Relaxed point defects in ZrAl4C4 (P-3m1)

Each is one defect in a periodic cell, named by the atoms that it adds and removes. Nearby atoms may have rearranged, and its site needn't be the most stable one. Unless it was free, the lattice is the bulk crystal's, which may come from another functional.

O in place of one C atom (Al56C55OZr14), relaxed in r2SCAN:
126
Lattice="-8.3507 -2.8928 0 1.6701 8.6784 0 5.0104 14.4639 -21.993" pbc="T T T"
Zr -0.001 19.286 -20.66
Zr -0.002 13.499 -20.64
Zr 3.341 13.502 -20.639
Zr -1.672 16.394 -20.643
Zr 1.667 16.396 -20.64
Zr 5.01 16.394 -20.643
Zr 3.339 19.286 -20.644
C -1.669 12.535 -19.235
C 1.67 12.533 -19.236
C -0.001 15.429 -19.234
C 3.343 15.427 -19.235
C -1.669 18.32 -19.235
C 1.671 18.319 -19.235
C 5.011 18.32 -19.238
Al -3.336 11.57 -18.35
Al -0.003 11.567 -18.351
Al 1.669 14.464 -18.35
Al 3.341 17.357 -18.35
Al 5.012 20.25 -18.35
Al -1.67 14.463 -18.35
Al -0.001 17.36 -18.35
C -3.339 11.571 -16.408
C 0.002 11.568 -16.408
C 3.343 11.573 -16.408
C -1.67 14.464 -16.408
C 1.669 14.464 -16.409
C 0.001 17.357 -16.405
C 3.342 17.356 -16.408
Al -3.338 9.644 -16.113
Al 0.002 9.64 -16.113
Al -1.668 12.534 -16.112
Al 1.671 12.535 -16.113
Al -0.001 15.429 -16.114
Al 3.34 15.427 -16.112
Al 5.012 18.322 -16.111
Al -1.669 8.678 -14.272
Al -3.339 11.571 -14.278
Al 0.005 11.568 -14.28
Al 3.342 11.576 -14.279
Al -1.669 14.463 -14.278
Al 1.667 14.462 -14.28
Al 3.342 17.356 -14.277
C -5.009 6.753 -13.916
C -3.338 9.646 -13.902
C 0.003 9.64 -13.902
C -1.667 12.533 -13.916
C 1.671 12.535 -13.911
C -0.002 15.427 -13.902
C 3.338 15.427 -13.917
Al -5.008 6.776 -12.018
Al -1.661 6.753 -11.997
Al -3.341 9.633 -11.997
Al -0.007 9.648 -11.997
Al -1.648 12.52 -12.018
Al 1.67 12.535 -12.005
Al 3.317 15.417 -12.018
C -3.359 5.773 -10.968
C -5.006 8.684 -10.984
C -1.67 8.678 -10.976
C 1.691 8.668 -10.968
C -3.342 11.594 -10.968
C 0.003 11.564 -10.984
C 1.663 14.465 -10.984
Al -5.01 4.821 -10.132
Al -3.342 7.71 -9.997
Al 0.005 7.715 -9.997
Al -1.673 10.611 -9.997
Al 1.683 10.606 -10.001
Al -0.007 13.489 -10.001
Al 3.335 13.511 -10.001
O -5.011 4.821 -8.269
C -1.714 4.8 -8.082
C -3.354 7.679 -8.079
C 0.036 7.72 -8.079
C -1.695 10.636 -8.079
C 1.71 10.58 -8.082
C 3.343 13.548 -8.082
Al -5.016 2.903 -7.653
Al -3.348 5.776 -7.653
Al -0.03 5.788 -7.716
Al -4.995 8.703 -7.716
Al -1.671 8.678 -7.719
Al 1.681 8.677 -7.653
Al 0.012 11.545 -7.716
Al -6.702 1.939 -5.869
Al -1.67 4.799 -5.87
Al -3.344 7.724 -5.873
Al -0.008 7.707 -5.873
Al -1.661 10.604 -5.873
Al 1.689 10.619 -5.869
C -5.013 2.91 -5.61
C -1.663 2.879 -5.592
C -3.355 5.776 -5.61
C -0.017 5.786 -5.592
C -5.003 8.692 -5.592
C -1.671 8.678 -5.596
C 1.685 8.671 -5.609
Al -5.011 4.821 -5.315
Al -6.681 0.001 -3.645
Al -5.011 2.804 -3.628
Al -1.67 2.892 -3.645
Al -3.264 5.83 -3.628
Al -0.001 5.785 -3.645
Al -1.671 8.679 -3.644
Al 1.593 8.724 -3.628
C -5.011 4.822 -2.957
C -6.684 1.922 -2.786
C -3.34 1.922 -2.785
C -0.007 1.936 -2.785
C -1.663 4.824 -2.785
C -3.335 7.72 -2.785
C -0.008 7.717 -2.785
Zr -6.689 3.852 -1.358
Zr -3.332 3.852 -1.359
Zr 0 3.857 -1.354
Zr -5.011 6.759 -1.358
Zr -5.011 0.955 -1.338
Zr -1.677 0.969 -1.338
Zr -1.662 6.754 -1.338
C -6.681 -0.008 -0.017
C -3.341 0 -0.004
C -5.011 2.899 -0.023
C -1.678 2.897 -0.016
C -6.675 5.783 -0.024
C -3.346 5.782 -0.022
C 0.007 5.79 -0.016

H in place of one C atom (Al56C55HZr14), relaxed in r2SCAN:
126
Lattice="-8.3507 -2.8928 0 1.6701 8.6784 0 5.0104 14.4639 -21.993" pbc="T T T"
C 3.365 17.339 -21.99
Zr -0.045 13.506 -20.662
Zr -1.643 16.43 -20.662
Zr 1.689 16.352 -20.662
Zr 3.34 19.286 -20.657
Zr 3.239 13.439 -20.552
Zr 5.008 16.512 -20.553
Zr 0.105 19.229 -20.552
C -1.68 12.529 -19.244
C 1.696 12.54 -19.234
C 0 15.427 -19.212
C 3.349 15.421 -19.243
C -1.67 18.331 -19.244
C 1.652 18.339 -19.235
C 5.002 18.295 -19.235
Al -3.34 11.571 -18.333
Al 0.013 11.597 -18.319
Al -1.642 14.468 -18.319
Al 1.652 14.485 -18.318
Al -0.01 17.329 -18.319
Al 3.311 17.353 -18.319
Al 5.027 20.225 -18.319
C -3.34 11.571 -16.398
C 0.004 11.576 -16.396
C 3.343 11.564 -16.396
C -1.67 14.462 -16.392
C 1.671 14.464 -16.392
C -0.001 17.357 -16.392
C 3.334 17.357 -16.396
Al -3.34 9.645 -16.074
Al -0.005 9.647 -16.071
Al -1.673 12.534 -16.073
Al 1.677 12.537 -16.071
Al 0 15.428 -16.068
Al 3.342 15.426 -16.074
Al 5.009 18.314 -16.071
Al -1.672 8.678 -14.244
Al -3.34 11.571 -14.247
Al 0.002 11.574 -14.243
Al 3.343 11.567 -14.244
Al -1.67 14.462 -14.244
Al 1.671 14.465 -14.244
Al 3.336 17.356 -14.244
C -5.012 6.747 -13.904
C -3.341 9.642 -13.903
C -0.002 9.645 -13.904
C -1.67 12.534 -13.902
C 1.673 12.535 -13.904
C 0 15.428 -13.902
C 3.341 15.428 -13.903
Al -5.011 6.748 -11.99
Al -1.67 6.75 -11.989
Al -3.341 9.643 -11.989
Al -0.001 9.644 -11.99
Al -1.671 12.534 -11.989
Al 1.672 12.535 -11.989
Al 3.341 15.428 -11.99
C -3.341 5.786 -10.996
C -1.671 8.679 -10.996
C 1.67 8.679 -10.998
C -3.34 11.571 -10.995
C 0 11.571 -10.997
C 3.34 11.571 -10.997
C 1.671 14.464 -10.997
Al -5.011 4.821 -10.003
Al -3.342 7.714 -10.004
Al 0.001 7.715 -10.004
Al -1.669 10.606 -10.003
Al 1.671 10.606 -10.004
Al 0 13.499 -10.004
Al 3.341 13.502 -10.003
C -5.011 4.821 -8.09
C -1.67 4.822 -8.091
C -3.343 7.715 -8.089
C 0 7.716 -8.091
C -1.668 10.605 -8.089
C 1.671 10.607 -8.09
C 3.342 13.503 -8.089
Al -5.007 2.894 -7.749
Al -3.341 5.785 -7.749
Al 0 5.788 -7.749
Al -5.013 8.682 -7.75
Al -1.672 8.675 -7.75
Al 1.67 8.679 -7.746
Al 0.002 11.571 -7.749
Al -6.679 1.936 -5.923
Al -5.013 4.824 -5.919
Al -1.67 4.822 -5.925
Al -3.347 7.712 -5.923
Al 0.002 7.716 -5.92
Al -1.665 10.603 -5.922
Al 1.67 10.605 -5.919
C -5.004 2.893 -5.597
C -1.669 2.893 -5.601
C -3.342 5.785 -5.601
C 0 5.788 -5.601
C -5.014 8.685 -5.597
C -1.674 8.673 -5.597
C 1.67 8.679 -5.595
Al -6.697 0.024 -3.674
Al -4.981 2.896 -3.674
Al -1.66 2.92 -3.674
Al -3.322 5.764 -3.675
Al -0.028 5.782 -3.674
Al -1.683 8.652 -3.674
Al 1.67 8.679 -3.66
C -3.322 1.91 -2.758
C -6.672 1.955 -2.758
C -1.67 4.823 -2.781
C -3.366 7.71 -2.759
C 0 1.918 -2.749
C -5.019 4.829 -2.75
C 0.01 7.72 -2.749
Zr -1.775 1.021 -1.441
Zr -6.678 3.738 -1.44
Zr -4.909 6.811 -1.442
Zr -5.01 0.964 -1.336
Zr -0.027 3.82 -1.331
Zr -3.359 3.898 -1.331
Zr -1.625 6.743 -1.331
C -6.682 -0.029 -0.002
C -3.313 0.012 -0.001
H 0 0 0
C -5.035 2.911 -0.003
C -3.368 5.773 0.001
C 0.001 5.814 0.002

N in place of one C atom (Al56C55NZr14), relaxed in r2SCAN:
126
Lattice="-8.3507 -2.8928 0 1.6701 8.6784 0 5.0104 14.4639 -21.993" pbc="T T T"
Zr -0.002 19.287 -20.651
Zr -0.002 13.5 -20.637
Zr 3.34 13.502 -20.637
Zr -1.672 16.395 -20.639
Zr 1.667 16.396 -20.638
Zr 5.009 16.395 -20.639
Zr 3.339 19.287 -20.639
C -1.669 12.534 -19.236
C 1.671 12.533 -19.237
C 0 15.428 -19.236
C 3.343 15.427 -19.237
C -1.669 18.32 -19.236
C 1.672 18.319 -19.236
C 5.012 18.319 -19.238
Al -3.337 11.57 -18.344
Al -0.002 11.568 -18.344
Al -1.67 14.462 -18.343
Al 1.67 14.464 -18.343
Al 0 17.359 -18.343
Al 3.34 17.357 -18.343
Al 5.012 20.249 -18.343
C -3.339 11.571 -16.404
C 0.002 11.569 -16.404
C 3.342 11.572 -16.405
C -1.669 14.463 -16.404
C 1.67 14.463 -16.405
C 0.001 17.356 -16.403
C 3.342 17.356 -16.404
Al -3.338 9.643 -16.096
Al 0.002 9.641 -16.096
Al -1.668 12.534 -16.095
Al 1.671 12.535 -16.097
Al 0 15.428 -16.096
Al 3.341 15.427 -16.095
Al 5.012 18.321 -16.094
Al -1.669 8.678 -14.26
Al -3.339 11.571 -14.263
Al 0.004 11.569 -14.264
Al 3.342 11.573 -14.264
Al -1.669 14.463 -14.263
Al 1.669 14.462 -14.264
Al 3.342 17.356 -14.263
C -5.009 6.751 -13.912
C -3.339 9.643 -13.903
C 0.002 9.641 -13.903
C -1.667 12.534 -13.912
C 1.671 12.535 -13.906
C 0 15.427 -13.903
C 3.34 15.427 -13.912
Al -5.009 6.764 -12.003
Al -1.666 6.75 -11.99
Al -3.341 9.639 -11.99
Al -0.002 9.645 -11.99
Al -1.658 12.526 -12.003
Al 1.67 12.535 -11.992
Al 3.327 15.422 -12.003
C -3.349 5.779 -10.989
C -5.008 8.681 -10.99
C -1.67 8.678 -10.984
C 1.681 8.674 -10.989
C -3.341 11.582 -10.989
C 0.001 11.567 -10.989
C 1.666 14.465 -10.989
Al -5.011 4.821 -10.076
Al -3.34 7.707 -9.995
Al 0.006 7.718 -9.995
Al -1.677 10.611 -9.995
Al 1.677 10.602 -9.997
Al -0.008 13.496 -9.997
Al 3.341 13.509 -9.997
N -5.011 4.822 -8.217
C -1.707 4.81 -8.081
C -3.349 7.682 -8.08
C 0.031 7.724 -8.08
C -1.695 10.63 -8.08
C 1.698 10.582 -8.081
C 3.347 13.537 -8.081
Al -5.015 2.96 -7.697
Al -3.397 5.749 -7.697
Al -0.023 5.789 -7.736
Al 1.729 8.649 -7.697
Al -4.998 8.697 -7.736
Al -1.671 8.679 -7.738
Al 0.008 11.551 -7.736
Al -6.693 1.936 -5.905
Al -1.672 4.809 -5.906
Al -3.341 7.717 -5.908
Al -0.004 7.714 -5.908
Al -1.669 10.606 -5.908
Al 1.681 10.614 -5.905
C -5.013 2.903 -5.598
C -1.668 2.884 -5.596
C -3.348 5.78 -5.598
C -0.011 5.788 -5.596
C -5.005 8.687 -5.596
C -1.671 8.679 -5.598
C 1.678 8.676 -5.598
Al -5.012 4.822 -5.481
Al -6.681 0.001 -3.658
Al -1.67 2.894 -3.658
Al 0 5.786 -3.658
Al -1.671 8.679 -3.656
Al -5.012 2.832 -3.639
Al -3.288 5.816 -3.639
Al 1.617 8.71 -3.639
C -5.012 4.823 -2.868
C -6.683 1.924 -2.769
C -3.342 1.925 -2.768
C -0.006 1.935 -2.769
C -1.666 4.825 -2.769
C -3.337 7.718 -2.768
C -0.006 7.718 -2.768
Zr -6.684 3.854 -1.362
Zr -3.335 3.854 -1.362
Zr 0.001 3.856 -1.359
Zr -5.01 6.753 -1.362
Zr -5.01 0.956 -1.349
Zr -1.675 0.967 -1.349
Zr -1.663 6.751 -1.349
C -6.68 -0.005 -0.01
C -3.341 0 -0.001
C -5.011 2.897 -0.012
C -1.675 2.895 -0.009
C -6.677 5.784 -0.013
C -3.344 5.783 -0.012
C 0.004 5.788 -0.009

Cl in place of one C atom (Al56C55ClZr14), relaxed in r2SCAN:
126
Lattice="-8.3507 -2.8928 0 1.6701 8.6784 0 5.0104 14.4639 -21.993" pbc="T T T"
C -3.332 11.569 -21.983
C -1.674 14.455 -21.969
C 1.67 14.464 -21.956
C -0.002 17.367 -21.984
C 3.335 17.364 -21.97
C 1.664 20.243 -21.984
C 5.02 20.25 -21.969
Zr 0.009 13.504 -20.588
Zr 3.334 13.503 -20.589
Zr -1.67 16.393 -20.59
Zr 1.671 16.382 -20.589
Zr 5.014 16.391 -20.59
Zr 0.001 19.284 -20.627
Zr 3.341 19.283 -20.589
C -1.672 12.537 -19.198
C 1.667 12.534 -19.205
C -0.001 15.431 -19.204
C 3.343 15.428 -19.203
C -1.671 18.32 -19.197
C 1.671 18.321 -19.198
C 5.01 18.322 -19.208
Al -3.333 11.565 -18.312
Al -0.01 11.568 -18.312
Al -1.671 14.461 -18.311
Al 1.671 14.464 -18.31
Al 0.001 17.366 -18.312
Al 3.338 17.358 -18.311
Al 5.013 20.251 -18.31
C -3.341 11.571 -16.381
C -0.001 11.572 -16.381
C 3.339 11.571 -16.381
C -1.67 14.465 -16.382
C 1.67 14.464 -16.382
C 0 17.357 -16.381
C 3.341 17.357 -16.382
Al -3.341 9.643 -16.076
Al 0 9.643 -16.076
Al -1.671 12.536 -16.076
Al 1.669 12.535 -16.074
Al -0.001 15.43 -16.075
Al 3.341 15.428 -16.075
Al 5.01 18.321 -16.073
Al -1.67 8.679 -14.252
Al -3.34 11.571 -14.253
Al -0.001 11.571 -14.252
Al -1.67 14.464 -14.251
Al 3.34 17.357 -14.251
Al 3.34 11.571 -14.25
Al 1.67 14.464 -14.249
C -5.011 6.75 -13.9
C -3.341 9.643 -13.9
C 0 9.643 -13.9
C -1.671 12.536 -13.899
C 1.67 12.536 -13.901
C 0 15.428 -13.901
C 3.34 15.428 -13.9
Al -5.01 6.747 -11.995
Al -1.669 6.75 -11.996
Al -3.341 9.642 -11.996
Al -0.001 9.644 -11.996
Al -1.674 12.537 -11.995
Al 1.67 12.535 -11.997
Al 3.343 15.43 -11.995
C -3.342 5.785 -10.99
C -1.67 8.678 -10.994
C 1.671 8.677 -10.99
C -3.34 11.573 -10.99
C -0.001 11.571 -10.994
C 3.341 11.571 -10.994
C 1.67 14.465 -10.995
Al -5.011 4.821 -10.005
Al -3.34 7.713 -10.019
Al 0 7.715 -10.019
Al -1.671 10.607 -10.019
Al 1.671 10.607 -10.02
Al -0.001 13.499 -10.02
Al 3.34 13.501 -10.02
C -5.01 4.821 -8.085
C -1.67 4.818 -8.108
C -3.339 7.717 -8.105
C -0.003 7.714 -8.105
C -1.668 10.604 -8.105
C 1.673 10.609 -8.107
C 3.337 13.501 -8.108
Al -5.011 2.888 -7.772
Al -3.336 5.787 -7.772
Al -0.003 5.786 -7.787
Al -5.009 8.68 -7.787
Al -1.67 8.678 -7.786
Al 1.666 8.681 -7.772
Al 0.001 11.568 -7.787
Al -6.704 1.924 -5.972
Al -1.655 4.803 -5.972
Al -3.347 7.734 -5.969
Al -0.015 7.698 -5.969
Al -1.649 10.602 -5.969
Al 1.678 10.629 -5.972
Al -5.01 4.821 -5.933
C -5.012 2.878 -5.627
C -1.667 2.888 -5.609
C -3.327 5.791 -5.627
C -0.006 5.785 -5.609
C -5.008 8.683 -5.609
C -1.67 8.678 -5.592
C 1.658 8.686 -5.627
Al -5.017 2.448 -3.786
Al -2.952 6.001 -3.786
Al 1.29 8.906 -3.786
Al -6.703 -0.047 -3.667
Al -1.699 2.935 -3.667
Al 0.051 5.79 -3.667
Al -1.67 8.679 -3.642
Cl -5.01 4.821 -2.968
C -6.68 1.914 -2.761
C -3.347 1.928 -2.758
C -0.011 1.934 -2.761
C -1.658 4.828 -2.762
C -3.335 7.707 -2.758
C 0.004 7.72 -2.758
Zr -1.666 0.942 -1.289
Zr -4.994 0.979 -1.289
Zr 0 3.858 -1.342
Zr -1.691 6.758 -1.289
Zr -6.784 3.796 -1.232
Zr -3.236 3.797 -1.231
Zr -5.011 6.871 -1.232

F in place of one C atom (Al56C55FZr14), relaxed in r2SCAN:
126
Lattice="-8.3507 -2.8928 0 1.6701 8.6784 0 5.0104 14.4639 -21.993" pbc="T T T"
Zr 0.001 19.284 -20.661
Zr 0.001 13.497 -20.641
Zr 3.344 13.499 -20.64
Zr -1.67 16.392 -20.646
Zr 1.67 16.393 -20.641
Zr 5.012 16.392 -20.646
Zr 3.342 19.284 -20.645
C -1.671 12.535 -19.234
C 1.669 12.535 -19.233
C -0.001 15.43 -19.233
C 3.341 15.428 -19.233
C -1.67 18.321 -19.234
C 1.669 18.321 -19.234
C 5.01 18.322 -19.235
Al -3.337 11.571 -18.359
Al -0.003 11.567 -18.36
Al -1.672 14.463 -18.358
Al 1.669 14.465 -18.359
Al -0.001 17.36 -18.359
Al 3.341 17.357 -18.358
Al 5.012 20.25 -18.359
C -3.34 11.573 -16.416
C 0.001 11.568 -16.418
C 3.342 11.575 -16.418
C -1.672 14.464 -16.416
C 1.666 14.465 -16.418
C 0 17.357 -16.414
C 3.341 17.357 -16.416
Al -3.338 9.646 -16.137
Al 0.001 9.639 -16.137
Al -1.668 12.535 -16.134
Al 1.67 12.535 -16.141
Al -0.004 15.43 -16.138
Al 3.338 15.427 -16.134
Al 5.01 18.324 -16.133
Al -1.67 8.679 -14.293
Al -3.341 11.572 -14.299
Al 0.007 11.566 -14.307
Al 3.341 11.581 -14.306
Al -1.671 14.464 -14.298
Al 1.661 14.461 -14.307
Al 3.341 17.357 -14.298
C -5.01 6.756 -13.934
C -3.339 9.647 -13.913
C 0.002 9.64 -13.913
C -1.665 12.533 -13.934
C 1.67 12.536 -13.922
C -0.004 15.428 -13.913
C 3.335 15.426 -13.935
Al -5.008 6.811 -12.05
Al -1.666 6.757 -12.017
Al -3.337 9.635 -12.017
Al -0.008 9.644 -12.017
Al -1.62 12.503 -12.049
Al 1.669 12.536 -12.025
Al 3.286 15.401 -12.05
C -3.356 5.778 -10.975
C -5.007 8.685 -10.988
C -1.67 8.679 -10.981
C 1.684 8.67 -10.976
C -3.34 11.589 -10.975
C 0.003 11.565 -10.988
C 1.662 14.464 -10.988
Al -5.012 4.822 -10.26
Al -3.345 7.719 -10.01
Al -0.003 7.708 -10.009
Al -1.664 10.608 -10.01
Al 1.681 10.611 -10.014
Al -0.003 13.488 -10.015
Al 3.331 13.508 -10.015
F -5.021 4.828 -8.39
C -1.684 4.798 -8.09
C -3.355 7.716 -8.085
C 0.007 7.7 -8.084
C -1.661 10.62 -8.085
C 1.697 10.605 -8.089
C 3.327 13.522 -8.09
Al -0.013 5.78 -7.682
Al -5.008 8.691 -7.682
Al -1.669 8.678 -7.687
Al 0.011 11.562 -7.682
Al -5.011 2.685 -7.59
Al -3.161 5.889 -7.591
Al 1.499 8.778 -7.594
Al -6.714 1.933 -5.777
Al -1.658 4.789 -5.778
Al -3.35 7.747 -5.784
Al -0.022 7.689 -5.788
Al -1.636 10.599 -5.784
Al 1.692 10.631 -5.782
C -5.008 2.896 -5.609
C -1.657 2.881 -5.568
C -3.345 5.785 -5.609
C -0.016 5.78 -5.568
C -5.007 8.695 -5.568
C -1.669 8.678 -5.575
C 1.674 8.673 -5.61
Al -5.009 4.82 -5.313
Al -6.681 0.002 -3.609
Al -5.008 2.81 -3.603
Al -1.667 2.891 -3.609
Al -3.27 5.828 -3.603
Al -0.002 5.785 -3.609
Al -1.669 8.678 -3.61
Al 1.599 8.717 -3.604
C -5.01 4.821 -2.996
C -6.682 1.922 -2.802
C -3.337 1.922 -2.801
C -0.003 1.932 -2.801
C -1.664 4.822 -2.801
C -3.335 7.718 -2.801
C -0.005 7.715 -2.801
Zr -5.01 0.958 -1.322
Zr -1.676 0.967 -1.322
Zr -6.691 3.851 -1.342
Zr -3.33 3.852 -1.342
Zr 0 3.857 -1.338
Zr -5.011 6.762 -1.342
Zr -1.665 6.754 -1.322
C -6.681 -0.009 -0.017
C -3.341 0 -0.007
C -5.011 2.898 -0.025
C -1.678 2.897 -0.018
C -6.675 5.783 -0.025
C -3.344 5.782 -0.025
C 0.008 5.79 -0.017

S in place of one C atom (Al56C55SZr14), relaxed in r2SCAN:
126
Lattice="-8.3507 -2.8928 0 1.6701 8.6784 0 5.0104 14.4639 -21.993" pbc="T T T"
C -3.335 11.569 -21.982
C -1.672 14.458 -21.975
C 1.669 14.464 -21.961
C -0.001 17.362 -21.981
C 3.336 17.361 -21.974
C 1.665 20.246 -21.98
C 5.017 20.251 -21.974
Zr 0.007 13.502 -20.599
Zr 3.335 13.505 -20.599
Zr -1.671 16.393 -20.6
Zr 1.668 16.386 -20.6
Zr 5.01 16.394 -20.6
Zr 0 19.286 -20.623
Zr 3.341 19.286 -20.6
C -1.67 12.536 -19.204
C 1.669 12.533 -19.21
C -0.002 15.43 -19.209
C 3.343 15.427 -19.21
C -1.671 18.321 -19.204
C 1.671 18.32 -19.204
C 5.011 18.32 -19.213
Al -3.334 11.568 -18.319
Al -0.007 11.567 -18.319
Al -1.669 14.46 -18.318
Al 1.67 14.464 -18.318
Al 0 17.363 -18.319
Al 3.337 17.358 -18.319
Al 5.014 20.251 -18.318
C -3.34 11.571 -16.386
C 0.001 11.571 -16.386
C 3.34 11.57 -16.386
C -1.67 14.465 -16.386
C 1.671 14.464 -16.387
C 0.001 17.357 -16.385
C 3.342 17.356 -16.387
Al -3.34 9.642 -16.078
Al 0.001 9.643 -16.078
Al -1.67 12.536 -16.078
Al 1.67 12.535 -16.077
Al 0 15.429 -16.077
Al 3.342 15.428 -16.077
Al 5.011 18.321 -16.076
Al -1.669 8.678 -14.253
Al -3.34 11.571 -14.253
Al 0 11.571 -14.253
Al 3.341 11.571 -14.251
Al -1.67 14.464 -14.252
Al 1.671 14.464 -14.251
Al 3.341 17.356 -14.252
C -5.01 6.749 -13.902
C -3.34 9.642 -13.903
C 0.001 9.642 -13.903
C -1.67 12.535 -13.902
C 1.671 12.535 -13.904
C 0.001 15.428 -13.904
C 3.341 15.428 -13.903
Al -5.01 6.747 -11.993
Al -1.669 6.75 -11.995
Al -3.34 9.642 -11.995
Al 0 9.643 -11.995
Al -1.672 12.536 -11.994
Al 1.67 12.535 -11.995
Al 3.343 15.429 -11.994
C -3.341 5.785 -10.997
C -1.67 8.678 -10.999
C 1.671 8.678 -10.997
C -3.34 11.572 -10.996
C 0 11.571 -11
C 3.341 11.571 -11
C 1.67 14.464 -11
Al -5.011 4.821 -10.002
Al -3.34 7.713 -10.016
Al 0.001 7.714 -10.016
Al -1.671 10.607 -10.016
Al 1.67 10.606 -10.016
Al -0.001 13.5 -10.016
Al 3.34 13.5 -10.016
C -5.011 4.821 -8.087
C -1.669 4.82 -8.104
C -3.341 7.717 -8.104
C -0.003 7.713 -8.104
C -1.668 10.605 -8.104
C 1.67 10.608 -8.104
C 3.338 13.499 -8.104
Al -5.011 2.891 -7.758
Al -3.339 5.787 -7.758
Al -0.001 5.785 -7.775
Al -5.011 8.678 -7.774
Al -1.67 8.678 -7.774
Al 1.668 8.679 -7.758
Al 0 11.571 -7.775
Al -6.696 1.922 -5.955
Al -1.657 4.811 -5.955
Al -3.344 7.731 -5.954
Al -0.013 7.702 -5.954
Al -1.654 10.601 -5.954
Al 1.671 10.623 -5.955
Al -5.011 4.821 -5.902
C -5.011 2.873 -5.629
C -1.67 2.893 -5.605
C -3.324 5.795 -5.629
C 0 5.785 -5.605
C -5.011 8.678 -5.605
C -1.671 8.678 -5.596
C 1.653 8.688 -5.629
Al -6.696 -0.031 -3.662
Al -5.014 2.576 -3.745
Al -1.69 2.922 -3.662
Al 0.035 5.788 -3.662
Al -3.065 5.942 -3.745
Al 1.397 8.84 -3.745
Al -1.671 8.679 -3.648
S -5.01 4.822 -2.962
C -6.682 1.91 -2.758
C -3.341 1.919 -2.754
C -0.017 1.94 -2.758
C -1.654 4.83 -2.758
C -3.332 7.719 -2.755
C -0.009 7.72 -2.753
Zr -5 0.968 -1.31
Zr -1.672 0.954 -1.31
Zr -6.758 3.813 -1.257
Zr -3.263 3.813 -1.258
Zr 0 3.858 -1.349
Zr -5.011 6.839 -1.257
Zr -1.679 6.757 -1.311

As in place of one C atom (Al56AsC55Zr14), relaxed in r2SCAN:
126
Lattice="-8.3507 -2.8928 0 1.6701 8.6784 0 5.0104 14.4639 -21.993" pbc="T T T"
Zr 0 13.502 -20.643
Zr 3.34 13.502 -20.642
Zr -1.672 16.394 -20.644
Zr 1.669 16.395 -20.644
Zr 5.009 16.393 -20.641
Zr -0.002 19.288 -20.642
Zr 3.339 19.287 -20.642
C -1.67 12.534 -19.237
C 1.672 12.534 -19.237
C 0.001 15.427 -19.237
C 3.343 15.426 -19.237
C -1.669 18.321 -19.237
C 1.671 18.319 -19.237
C 5.012 18.319 -19.237
Al -0.003 11.572 -18.36
Al -1.669 14.461 -18.36
Al 1.672 14.465 -18.36
Al -0.002 17.357 -18.36
Al 3.341 17.353 -18.36
Al 5.014 20.251 -18.36
Al -3.34 11.571 -18.346
C -3.339 11.571 -16.404
C 0 11.57 -16.427
C 3.342 11.572 -16.426
C -1.669 14.466 -16.424
C 1.669 14.462 -16.424
C 0.003 17.355 -16.424
C 3.342 17.356 -16.427
Al -3.337 9.645 -16.117
Al 0.002 9.642 -16.146
Al -1.673 12.536 -16.117
Al 1.671 12.535 -16.146
Al 0.001 15.428 -16.146
Al 3.342 15.424 -16.117
Al 5.011 18.321 -16.146
Al -1.654 8.67 -14.313
Al 0.01 11.565 -14.32
Al 3.332 11.566 -14.32
Al -1.67 14.481 -14.312
Al 1.656 14.454 -14.313
Al 3.342 17.368 -14.32
Al -3.339 11.571 -14.227
C -5.012 6.75 -13.936
C -3.337 9.618 -13.947
C 0.003 9.645 -13.936
C -1.649 12.55 -13.947
C 1.672 12.532 -13.936
C 0.001 15.428 -13.909
C 3.319 15.438 -13.947
Al -3.333 9.375 -12.069
Al -1.441 12.675 -12.069
Al 3.105 15.556 -12.069
Al -1.67 6.75 -11.992
Al -5.034 6.754 -12.033
Al 0.016 9.661 -12.033
Al 1.679 12.512 -12.033
C -3.331 5.838 -10.992
C -1.629 8.644 -10.992
C 1.629 8.713 -11.001
C 3.331 11.518 -11.001
As -3.34 11.571 -10.997
C 0.05 11.589 -11.001
C 1.62 14.446 -10.992
Al -3.317 7.71 -9.96
Al -0.016 7.696 -9.96
Al 1.67 10.607 -10.001
Al -0.009 13.523 -9.96
Al -5.018 5.089 -9.924
Al -1.435 10.479 -9.924
Al 3.112 13.36 -9.924
C -1.672 4.824 -8.057
C -3.338 7.714 -8.057
C -0.003 7.712 -8.057
C 1.669 10.607 -8.084
C -5.014 4.846 -8.046
C -1.649 10.597 -8.046
C 3.32 13.485 -8.046
Al -5.011 2.893 -7.766
Al -3.332 5.791 -7.673
Al -0.01 5.792 -7.673
Al -5.011 8.661 -7.681
Al -1.672 8.667 -7.673
Al 1.654 8.687 -7.681
Al 0.014 11.581 -7.68
Al -6.678 1.928 -5.876
Al -5.014 4.819 -5.876
Al -1.672 10.611 -5.876
Al -1.671 4.822 -5.847
Al -3.341 7.714 -5.847
Al -0.002 7.715 -5.847
Al 1.669 10.607 -5.847
C -5.012 2.893 -5.589
C -1.669 2.894 -5.569
C -3.342 5.785 -5.567
C 0 5.786 -5.566
C -5.012 8.676 -5.569
C -1.672 8.68 -5.567
C 1.667 8.68 -5.569
Al -6.681 0.003 -3.634
Al -5.011 2.893 -3.647
Al -1.672 2.891 -3.633
Al -3.343 5.784 -3.633
Al 0.003 5.784 -3.633
Al -1.67 8.682 -3.633
Al 1.672 8.678 -3.633
C -6.681 1.93 -2.756
C -3.343 1.931 -2.756
C -0.001 1.93 -2.756
C -5.012 4.821 -2.756
C -1.672 4.822 -2.756
C -3.342 7.716 -2.756
C -0.001 7.716 -2.756
Zr -5.009 0.964 -1.352
Zr -6.678 3.855 -1.351
Zr -3.34 3.855 -1.351
Zr -1.669 6.748 -1.351
Zr -1.669 0.962 -1.35
Zr 0 3.855 -1.35
Zr -5.009 6.749 -1.35
C -6.681 0 0
C -3.34 0 0
C 0 0 0
C -5.01 2.893 0
C -1.67 2.893 0
C -3.341 5.786 0
C 0 5.785 0
